Relaxed structures: Fm-3m Al(111) on P-3m1 Ge2As2Te5(0001)

9 cells of Al(111) on 4 of Ge2As2Te5(0001), with [1-10] along [11-20]; the film is strained by −2.6% and −2.6% in the plane and +2.1% along its normal. The learned potential PET-MAD placed the film on the substrate, for up to three pairs of terminations. DFT then relaxed up to 6 Å on each side of the interface, with the rest of the substrate held and the rest of the film rigid, and the same atoms of each slab alone.

The interface (Al54As16Ge16Te40), relaxed in r2SCAN+rVV10:
126
Lattice="8.222 0 0 -4.111 7.1205 0 0 0 60.48" pbc="T T F"
Te 2.057 1.187 7.68
Te 6.168 1.187 7.68
Te 0.001 4.747 7.68
Te 4.112 4.747 7.68
As 0.001 0.002 9.244
As 4.112 0.002 9.244
As -2.055 3.562 9.244
As 2.056 3.562 9.244
Te 0.004 2.375 11.07
Te 4.115 2.375 11.07
Te -2.051 5.935 11.07
Te 2.06 5.935 11.07
Ge 2.055 1.187 12.768
Ge 6.166 1.187 12.768
Ge 0 4.747 12.768
Ge 4.111 4.747 12.768
Te 0 0 14.542
Te 4.111 0 14.542
Te -2.055 3.56 14.542
Te 2.055 3.56 14.542
Ge 0 2.373 16.315
Ge 4.111 2.373 16.315
Ge -2.055 5.934 16.315
Ge 2.055 5.934 16.315
Te 2.055 1.187 18.017
Te 6.166 1.187 18.017
Te 0 4.747 18.017
Te 4.111 4.747 18.017
As 0 0 19.883
As 4.111 0 19.883
As -2.055 3.56 19.883
As 2.055 3.56 19.883
Te 0 2.373 21.417
Te 4.111 2.373 21.417
Te -2.055 5.934 21.417
Te 2.055 5.934 21.417
Te 2.055 1.187 24.552
Te 6.166 1.187 24.552
Te 0 4.747 24.552
Te 4.111 4.747 24.552
As 0 0 26.086
As 4.111 0 26.086
As -2.055 3.56 26.086
As 2.055 3.56 26.086
Te 0 2.373 27.952
Te 4.111 2.373 27.952
Te -2.055 5.934 27.952
Te 2.055 5.934 27.952
Ge 2.055 1.187 29.654
Ge 6.166 1.187 29.654
Ge 0 4.747 29.654
Ge 4.111 4.747 29.654
Te 0 0 31.427
Te 4.111 0 31.427
Te -2.055 3.56 31.427
Te 2.055 3.56 31.427
Ge 0 2.373 33.201
Ge 4.111 2.373 33.201
Ge -2.055 5.934 33.201
Ge 2.055 5.934 33.201
Te 2.076 1.17 34.91
Te 6.192 1.173 34.887
Te 0.025 4.733 34.897
Te 4.136 4.739 34.91
As 4.065 0.027 36.665
As 8.188 0.021 36.67
As 6.12 3.588 36.661
As 2.03 3.573 36.844
Te -2.031 5.921 38.191
Te 0.022 2.356 38.411
Te 4.111 2.375 38.429
Te 2.082 5.924 38.409
Al 0.717 1.179 41.08
Al 3.448 1.176 41.078
Al -0.661 3.572 41.106
Al 4.831 3.572 41.076
Al -2.022 5.932 41.061
Al 0.703 5.934 41.106
Al 3.464 5.937 41.08
Al 6.195 1.187 41.184
Al 2.078 3.565 41.174
Al 2.04 0.42 43.503
Al 4.776 0.418 43.516
Al 7.536 0.415 43.519
Al 0.67 2.797 43.502
Al 3.413 2.796 43.5
Al 6.154 2.804 43.516
Al -0.704 5.173 43.501
Al 2.041 5.171 43.502
Al 4.784 5.174 43.503
Al -0.763 2.042 45.841
Al 1.977 2.042 45.841
Al 4.718 2.042 45.841
Al -2.134 4.416 45.841
Al 0.607 4.416 45.841
Al 3.348 4.416 45.841
Al -3.504 6.789 45.841
Al -0.763 6.789 45.841
Al 1.977 6.789 45.841
Al 0.607 1.251 48.187
Al 3.348 1.251 48.187
Al 6.088 1.251 48.187
Al -0.763 3.625 48.187
Al 1.977 3.625 48.187
Al 4.718 3.625 48.187
Al -2.134 5.998 48.187
Al 0.607 5.998 48.187
Al 3.348 5.998 48.187
Al 1.979 0.455 50.532
Al 4.72 0.455 50.532
Al 7.461 0.455 50.532
Al 0.609 2.829 50.532
Al 3.349 2.829 50.532
Al 6.09 2.829 50.532
Al -0.762 5.202 50.532
Al 1.979 5.202 50.532
Al 4.72 5.202 50.532
Al -0.764 2.033 52.896
Al 1.976 2.033 52.896
Al 4.717 2.033 52.896
Al -2.135 4.407 52.896
Al 0.606 4.407 52.896
Al 3.347 4.407 52.896
Al -3.505 6.78 52.896
Al -0.764 6.78 52.896
Al 1.976 6.78 52.896

The strained slab of Fm-3m Al(111) alone (Al54), relaxed in r2SCAN+rVV10:
54
Lattice="8.222 0 0 -4.111 7.1205 0 0 0 25.6" pbc="T T F"
Al 0.799 1.148 6.897
Al 3.539 1.148 6.897
Al 6.28 1.148 6.897
Al -0.572 3.522 6.897
Al 2.169 3.522 6.897
Al 4.909 3.522 6.897
Al -1.942 5.895 6.897
Al 0.799 5.895 6.897
Al 3.539 5.895 6.897
Al 2.116 0.388 9.293
Al 4.856 0.388 9.292
Al 7.597 0.388 9.293
Al 0.745 2.761 9.293
Al 3.486 2.761 9.293
Al 6.227 2.761 9.293
Al -0.625 5.135 9.293
Al 2.116 5.135 9.293
Al 4.856 5.135 9.293
Al -0.679 2.001 11.627
Al 2.061 2.001 11.627
Al 4.802 2.001 11.627
Al -2.049 4.374 11.627
Al 0.691 4.374 11.627
Al 3.432 4.374 11.627
Al -3.42 6.748 11.627
Al -0.679 6.748 11.627
Al 2.062 6.748 11.627
Al 0.691 1.21 13.973
Al 3.432 1.21 13.973
Al 6.173 1.21 13.973
Al -0.679 3.583 13.973
Al 2.062 3.583 13.973
Al 4.802 3.583 13.973
Al -2.049 5.957 13.973
Al 0.691 5.957 13.973
Al 3.432 5.957 13.973
Al 2.063 0.414 16.318
Al 4.804 0.414 16.318
Al 7.545 0.414 16.318
Al 0.693 2.787 16.318
Al 3.434 2.787 16.318
Al 6.174 2.787 16.318
Al -0.677 5.161 16.318
Al 2.063 5.161 16.318
Al 4.804 5.161 16.318
Al -0.68 1.992 18.682
Al 2.06 1.992 18.682
Al 4.801 1.992 18.682
Al -2.051 4.365 18.682
Al 0.69 4.365 18.682
Al 3.431 4.365 18.682
Al -3.421 6.739 18.682
Al -0.68 6.739 18.682
Al 2.06 6.739 18.682
